Relaxed structures from a DFT study of a free-standing (110) film of 8 cation layers cut from tetragonal (P42/nmc) ZrO2; indexed on a 3.6 × 3.6 × 5.2 Å cell, in-plane lattice relaxed, with areas as cut, bare

They can include metastable forms, forms that only their symmetry keeps from distorting, and reference structures, such as a clean host or a free molecule. Many lattices were held, and may come from another functional. Learned potentials proposed many of the starting structures, and made any amorphous part.

A film (32 O and 16 Zr atoms), relaxed in r2SCAN+rVV10 with the lattice free:
48
Lattice="5.0571 -0.0017 0 -0.0018 5.0911 0 0 0 34.1" pbc="T T F"
O 3.797 1.268 7.019
O 1.265 3.822 7.019
Zr 2.532 -0.001 7.976
Zr 0.002 2.546 7.967
O 1.269 1.28 8.928
O 3.795 3.812 8.927
O 3.795 1.271 9.606
O 1.269 3.822 9.606
Zr 0.004 0.001 10.582
Zr 2.531 2.545 10.63
O 1.301 1.182 11.662
O 3.762 3.908 11.662
O 3.786 1.366 12.126
O 1.277 3.725 12.126
Zr 2.532 0 13.197
Zr 0.002 2.546 13.199
O 1.308 1.446 14.348
O 3.754 3.646 14.348
O 3.785 1.069 14.608
O 1.277 4.022 14.608
Zr 2.531 2.546 15.733
Zr 0.003 0.001 15.803
O 1.266 1.069 17.049
O 3.795 4.022 17.049
O 3.794 1.526 17.051
O 1.267 3.565 17.051
Zr 2.531 0 18.296
Zr 0.001 2.547 18.369
O 3.808 1.067 19.495
O 1.252 4.026 19.494
O 1.227 1.448 19.75
O 3.833 3.645 19.75
Zr 0.002 0.002 20.903
Zr 2.53 2.547 20.901
O 3.804 1.369 21.975
O 1.256 3.725 21.974
O 1.232 1.182 22.437
O 3.829 3.912 22.437
Zr 2.532 0.002 23.517
Zr 0.002 2.549 23.47
O 3.799 1.269 24.495
O 1.268 3.82 24.494
O 1.268 1.279 25.172
O 3.799 3.811 25.171
Zr 0.004 0.002 26.126
Zr 2.531 2.547 26.134
O 3.795 1.269 27.081
O 1.269 3.824 27.081
